Relaxed structures: Pnna SnWO4(010) on Pnma LaGaO3(110)

2 cells of SnWO4(010) on 1 of LaGaO3(110), with [100] along [001]; the film is strained by −1.0% and −4.5% in the plane and +1.7% along its normal. The learned potential PET-MAD placed the film on the substrate, for up to three pairs of terminations. DFT then relaxed up to 6 Å on each side of the interface, with the rest of the substrate held and the rest of the film rigid, and the same atoms of each slab alone.

The strained slab of Pnna SnWO4(010) alone (64 O, 16 Sn and 16 W atoms), relaxed in r2SCAN+rVV10:
96
Lattice="5.5103 0 0 0 9.5152 0 0 0 36" pbc="T T F"
Sn 2.647 4.327 6.553
Sn 2.647 9.084 6.553
O 4.417 0.223 7.444
O 4.417 4.98 7.443
O 1.773 1.179 7.471
O 1.773 5.937 7.471
O 2.796 3.417 8.519
O 2.796 8.174 8.519
O 0.139 2.876 8.551
O 0.139 7.634 8.551
W 4.69 4.263 9.114
W 4.69 9.021 9.115
W 1.886 1.907 9.163
W 1.886 6.665 9.163
O 0.539 0.534 9.733
O 3.31 1.002 9.733
O 0.539 5.291 9.733
O 3.31 5.759 9.733
O 4.184 3.547 10.794
O 4.184 8.305 10.794
O 1.456 2.68 10.851
O 1.456 7.438 10.851
Sn 5.095 2.025 12.075
Sn 2.342 4.228 12.059
Sn 5.095 6.782 12.075
Sn 2.342 8.985 12.059
O 3.195 2.708 13.329
O 0.429 3.548 13.33
O 3.195 7.466 13.329
O 0.429 8.306 13.33
O 1.685 0.751 14.415
O 1.685 5.509 14.415
O 4.456 0.787 14.45
O 4.456 5.545 14.45
W 2.896 1.913 15.027
W 0.141 4.291 15.044
W 2.896 6.67 15.027
W 0.141 9.049 15.044
O 1.699 3.164 15.62
O 1.699 7.922 15.62
O 4.437 3.133 15.656
O 4.437 7.891 15.656
O 0.442 0.331 16.741
O 3.186 1.169 16.739
O 0.442 5.088 16.741
O 3.186 5.927 16.739
Sn 5.099 1.851 18.011
Sn 2.336 4.4 17.992
Sn 5.099 6.608 18.011
Sn 2.336 9.158 17.992
O 4.245 0.319 19.262
O 1.479 1.163 19.261
O 4.245 5.077 19.262
O 1.479 5.921 19.261
O 2.99 3.118 20.349
O 2.99 7.876 20.349
O 0.219 3.082 20.383
O 0.219 7.84 20.383
W 1.78 1.955 20.962
W 4.536 4.335 20.974
W 1.78 6.713 20.962
W 4.536 9.093 20.974
O 0.239 0.736 21.588
O 2.978 0.707 21.553
O 0.239 5.493 21.588
O 2.978 5.465 21.553
O 1.487 2.698 22.674
O 4.235 3.544 22.676
O 1.487 7.455 22.674
O 4.235 8.302 22.676
Sn 5.095 2.025 23.943
Sn 2.342 4.228 23.927
Sn 5.095 6.782 23.943
Sn 2.342 8.985 23.927
O 0.462 3.58 25.136
O 0.462 8.338 25.136
O 3.244 2.694 25.183
O 3.244 7.452 25.183
O 4.124 0.498 26.257
O 1.376 0.973 26.261
O 4.124 5.256 26.257
O 1.376 5.73 26.261
W 0.027 4.338 26.835
W 0.027 9.096 26.835
W 2.732 1.992 26.876
W 2.732 6.749 26.876
O 1.796 3.399 27.417
O 1.796 8.156 27.417
O 4.643 2.833 27.479
O 4.643 7.59 27.479
O 0.146 0.325 28.512
O 3.005 1.278 28.545
O 0.146 5.083 28.512
O 3.005 6.035 28.545
Sn 4.777 1.925 29.457
Sn 4.777 6.683 29.457

The interface (18 Ga, 18 La, 118 O, 16 Sn and 16 W atoms), relaxed in r2SCAN+rVV10:
186
Lattice="5.5103 0 0 0 9.5152 0 0 0 57.6" pbc="T T F"
O 5.102 1.419 6.696
La 2.829 1.563 6.796
O 1.742 3.719 6.823
O 1.872 9.005 6.909
Ga 0.242 0.059 7.759
Ga 2.757 4.683 7.943
O 4.142 5.788 8.371
La 0.157 3.271 8.828
La 2.728 7.884 8.808
O 3.957 0.415 8.906
O 1.26 1.199 8.929
O 3.316 3.125 8.889
O 0.288 8.027 8.925
O 1.483 5.425 9.124
Ga 5.452 6.349 9.877
Ga 2.823 1.587 10.025
O 4.006 7.24 10.841
O 5.127 4.717 10.976
La 5.478 9.436 10.998
O 2.393 0.014 11.142
O 1.574 2.729 11.08
O 4.303 2.026 11.197
La 2.724 4.856 11.245
O 1.244 6.99 11.339
Ga 0 3.183 12.209
Ga 2.755 7.941 12.209
O 4.277 8.883 13.045
La 2.784 1.526 13.231
O 1.233 4.294 13.284
O 3.137 6.325 13.29
O 0.382 1.625 13.371
O 3.988 3.656 13.376
La 0.028 6.424 13.43
O 1.522 8.583 13.616
Ga 0 0.01 14.451
Ga 2.755 4.767 14.451
O 3.988 0.952 15.287
La 5.482 3.11 15.473
O 1.522 5.878 15.527
O 5.129 7.91 15.532
O 2.374 3.209 15.613
O 4.277 5.24 15.618
La 2.727 8.009 15.672
O 1.233 0.652 15.858
Ga 2.755 1.594 16.694
Ga 0 6.352 16.694
O 4.277 2.536 17.529
La 2.784 4.695 17.715
O 1.233 7.463 17.769
O 3.137 9.494 17.774
La 0.028 0.078 17.914
O 0.382 4.794 17.855
O 3.988 6.825 17.86
O 1.522 2.236 18.1
Ga 0 3.178 18.936
Ga 2.755 7.936 18.936
O 3.988 4.12 19.771
O 5.129 1.563 20.016
La 5.482 6.279 19.957
O 1.522 9.047 20.011
O 2.374 6.378 20.097
O 4.277 8.409 20.103
La 2.727 1.662 20.156
O 1.233 3.821 20.342
Ga 5.499 0.008 21.186
Ga 2.755 4.768 21.185
O 4.283 5.702 22.03
La 2.793 7.836 22.166
O 3.927 0.456 22.279
O 1.173 1.154 22.265
O 3.08 3.164 22.26
La 0.003 3.278 22.36
O 0.386 7.954 22.391
O 1.545 5.449 22.589
Ga 2.695 1.593 23.419
Ga 0.069 6.322 23.519
O 4.063 7.257 24.299
O 4.294 2.018 24.381
O 5.193 4.651 24.419
O 2.267 9.492 24.425
La 5.407 9.456 24.411
O 1.573 2.767 24.599
La 2.807 4.788 24.638
O 1.417 6.849 25.025
Ga 2.759 8.008 25.458
Ga 5.391 3.02 25.56
O 0.335 1.418 26.538
O 3.9 3.627 26.6
O 3.83 8.962 26.562
La 2.83 1.645 27.046
Sn 0.171 9.17 27.818
Sn 0.373 4.704 27.967
O 4.176 0.619 28.938
O 4.198 5.396 28.919
O 1.32 6.263 28.949
O 1.39 1.32 28.994
O 2.869 3.248 29.834
O 0.19 3.619 29.843
O 2.856 8.028 30.037
O 0.134 8.408 30.05
W 3.865 4.574 30.538
W 1.175 2.208 30.588
W 1.143 6.98 30.625
W 3.888 9.34 30.625
O 2.615 0.951 31.246
O 5.328 1.257 31.236
O 2.567 5.632 31.192
O 5.317 5.957 31.225
O 1.604 3.055 32.237
O 4.355 3.777 32.176
O 1.572 7.741 32.333
O 4.324 8.614 32.305
Sn 3.426 2.315 33.538
Sn 0.667 4.518 33.523
Sn 3.426 7.073 33.538
Sn 0.667 9.276 33.523
O 5.325 2.999 34.792
O 2.581 3.839 34.794
O 5.325 7.756 34.792
O 2.581 8.597 34.794
O 1.325 1.042 35.878
O 4.064 1.078 35.914
O 1.325 5.8 35.878
O 4.064 5.836 35.914
W 0.114 2.203 36.49
W 2.869 4.582 36.507
W 0.114 6.961 36.49
W 2.869 9.339 36.507
O 4.083 3.424 37.12
O 1.311 3.455 37.084
O 1.311 8.212 37.084
O 4.083 8.181 37.12
O 2.568 0.621 38.204
O 5.334 1.46 38.203
O 2.568 5.379 38.204
O 5.334 6.217 38.203
Sn 3.421 2.141 39.475
Sn 0.674 4.691 39.455
Sn 3.421 6.899 39.475
Sn 0.674 9.448 39.455
O 4.275 0.61 40.726
O 1.531 1.454 40.725
O 4.275 5.367 40.726
O 1.531 6.212 40.725
O 0.02 3.409 41.813
O 2.791 3.373 41.846
O 2.791 8.13 41.846
O 0.02 8.167 41.813
W 1.23 2.245 42.426
W 3.985 4.626 42.437
W 1.23 7.003 42.426
W 3.985 9.383 42.437
O 0.032 0.998 43.017
O 0.032 5.755 43.017
O 2.771 1.026 43.052
O 2.771 5.784 43.052
O 1.523 2.988 44.138
O 4.285 3.835 44.139
O 1.523 7.746 44.138
O 4.285 8.592 44.139
Sn 3.426 2.315 45.406
Sn 0.667 4.518 45.39
Sn 3.426 7.073 45.406
Sn 0.667 9.276 45.39
O 5.276 2.985 46.647
O 2.548 3.871 46.6
O 5.276 7.742 46.647
O 2.548 8.629 46.6
O 4.396 0.788 47.72
O 1.634 1.263 47.724
O 4.396 5.546 47.72
O 1.634 6.021 47.724
W 0.278 2.282 48.339
W 2.983 4.629 48.298
W 0.278 7.04 48.339
W 2.983 9.386 48.298
O 3.877 3.123 48.942
O 1.214 3.689 48.88
O 3.877 7.881 48.942
O 1.214 8.447 48.88
O 2.864 0.616 49.975
O 0.005 1.568 50.008
O 2.864 5.373 49.975
O 0.005 6.326 50.008
Sn 3.743 2.216 50.921
Sn 3.743 6.973 50.921

The interface (18 Ga, 18 La, 118 O, 16 Sn and 16 W atoms), relaxed in r2SCAN+rVV10:
186
Lattice="5.5103 0 0 0 9.5152 0 0 0 57.6" pbc="T T F"
O 2.406 6.041 6.667
O 4.608 8.413 6.742
La 0.14 6.249 6.799
O 4.757 4.139 6.93
Ga 3.097 4.709 7.722
Ga 5.481 9.45 7.92
O 1.237 1.104 8.562
La 2.917 7.907 8.748
O 4.123 5.893 8.82
O 3.028 3.272 8.937
O 0.554 7.936 8.937
O 4.084 0.525 9.02
La 0.02 3.222 8.969
O 1.294 5.295 9.027
Ga 2.732 1.595 9.872
Ga 0.038 6.351 10.065
O 4.102 7.419 10.878
O 1.475 2.617 11.039
O 2.372 0.034 11.089
La 5.49 0.003 11.095
O 5.122 4.748 11.12
La 2.717 4.785 11.129
O 4.228 2.115 11.156
O 1.328 6.92 11.386
Ga 0 3.183 12.22
Ga 2.755 7.941 12.22
O 4.277 8.883 13.056
La 2.784 1.526 13.242
O 1.233 4.294 13.296
O 3.137 6.325 13.301
O 0.382 1.625 13.382
O 3.988 3.656 13.388
La 0.028 6.424 13.441
O 1.522 8.583 13.627
Ga 0 0.01 14.463
Ga 2.755 4.767 14.463
O 3.988 0.952 15.299
La 5.482 3.11 15.484
O 1.522 5.878 15.538
O 5.129 7.91 15.543
O 2.374 3.209 15.624
O 4.277 5.24 15.63
La 2.727 8.009 15.683
O 1.233 0.652 15.869
Ga 2.755 1.594 16.705
Ga 0 6.352 16.705
O 4.277 2.536 17.541
La 2.784 4.695 17.727
O 1.233 7.463 17.78
O 3.137 9.494 17.785
La 0.028 0.078 17.925
O 0.382 4.794 17.867
O 3.988 6.825 17.872
O 1.522 2.236 18.111
Ga 0 3.178 18.947
Ga 2.755 7.936 18.947
O 3.988 4.12 19.783
O 5.129 1.563 20.028
La 5.482 6.279 19.969
O 1.522 9.047 20.022
O 2.374 6.378 20.109
O 4.277 8.409 20.114
La 2.727 1.662 20.168
O 1.233 3.821 20.354
Ga 2.729 4.783 21.188
Ga 0.021 9.512 21.2
O 4.147 5.815 22.058
O 1.318 1.076 22.215
La 2.785 7.95 22.234
La 0.006 3.154 22.315
O 3.12 3.165 22.34
O 0.372 7.969 22.347
O 4.091 0.59 22.406
O 1.387 5.332 22.492
Ga 5.456 6.332 23.406
Ga 2.786 1.555 23.547
O 4.98 4.65 24.345
O 1.426 2.601 24.425
O 4.136 7.444 24.389
O 2.404 9.377 24.387
La 2.626 4.764 24.51
La 0.042 9.444 24.504
O 1.287 6.782 24.678
O 4.296 2.01 24.867
Ga 0.008 3.25 25.491
Ga 2.607 7.804 25.55
O 0.983 4.29 26.611
O 3.153 6.246 26.579
O 1.218 8.509 26.699
La 0.111 6.503 27.169
Sn 2.921 4.451 27.874
Sn 3.028 9.457 27.938
O 1.399 0.674 28.964
O 4.014 1.511 28.974
O 1.404 5.415 28.978
O 4.11 6.024 29.046
O 0.043 8.022 29.815
O 2.864 8.343 29.828
O 0.024 3.312 30.054
O 2.816 3.639 30.057
W 3.839 2.215 30.639
W 3.877 6.977 30.61
W 1.051 9.336 30.553
W 1.083 4.593 30.655
O 5.273 0.887 31.215
O 2.515 1.181 31.252
O 5.354 5.753 31.279
O 2.55 6.001 31.28
O 4.302 7.838 32.244
O 1.539 8.521 32.184
O 1.51 3.853 32.325
O 4.268 2.995 32.351
Sn 3.357 4.522 33.547
Sn 3.357 9.28 33.547
Sn 0.605 2.32 33.563
Sn 0.605 7.077 33.563
O 2.504 3.003 34.817
O 5.27 3.843 34.818
O 2.504 7.76 34.817
O 5.27 8.601 34.818
O 4.014 1.046 35.903
O 1.243 1.082 35.938
O 1.243 5.84 35.938
O 4.014 5.804 35.903
W 2.803 2.207 36.515
W 0.048 4.586 36.532
W 2.803 6.965 36.515
W 0.048 9.343 36.532
O 1.262 3.428 37.144
O 4.001 3.459 37.108
O 1.262 8.185 37.144
O 4.001 8.216 37.108
O 5.258 0.625 38.229
O 2.513 1.464 38.227
O 5.258 5.383 38.229
O 2.513 6.221 38.227
Sn 0.601 2.145 39.499
Sn 3.364 4.695 39.48
Sn 0.601 6.903 39.499
Sn 3.364 9.452 39.48
O 4.22 1.458 40.749
O 4.22 6.216 40.749
O 1.454 0.614 40.75
O 1.454 5.371 40.75
O 2.71 3.413 41.837
O 2.71 8.171 41.837
O 5.48 3.377 41.871
O 5.48 8.134 41.871
W 3.92 2.249 42.45
W 1.164 4.63 42.462
W 3.92 7.007 42.45
W 1.164 9.388 42.462
O 2.721 1.002 43.041
O 2.721 5.759 43.041
O 5.46 1.03 43.077
O 5.46 5.788 43.077
O 4.213 2.992 44.162
O 1.465 3.839 44.164
O 4.213 7.75 44.162
O 1.465 8.597 44.164
Sn 0.605 2.32 45.431
Sn 3.357 4.522 45.415
Sn 0.605 7.077 45.431
Sn 3.357 9.28 45.415
O 5.238 3.875 46.624
O 5.238 8.633 46.624
O 2.455 2.989 46.671
O 2.455 7.746 46.671
O 1.575 0.793 47.745
O 4.323 1.267 47.749
O 1.575 5.55 47.745
O 4.323 6.025 47.749
W 0.162 4.633 48.323
W 0.162 9.39 48.323
W 2.968 2.286 48.364
W 2.968 7.044 48.364
O 3.903 3.693 48.905
O 3.903 8.451 48.905
O 1.056 3.127 48.967
O 1.056 7.885 48.967
O 0.043 0.62 49.999
O 2.695 1.572 50.033
O 0.043 5.377 49.999
O 2.695 6.33 50.033
Sn 0.922 2.22 50.945
Sn 0.922 6.978 50.945
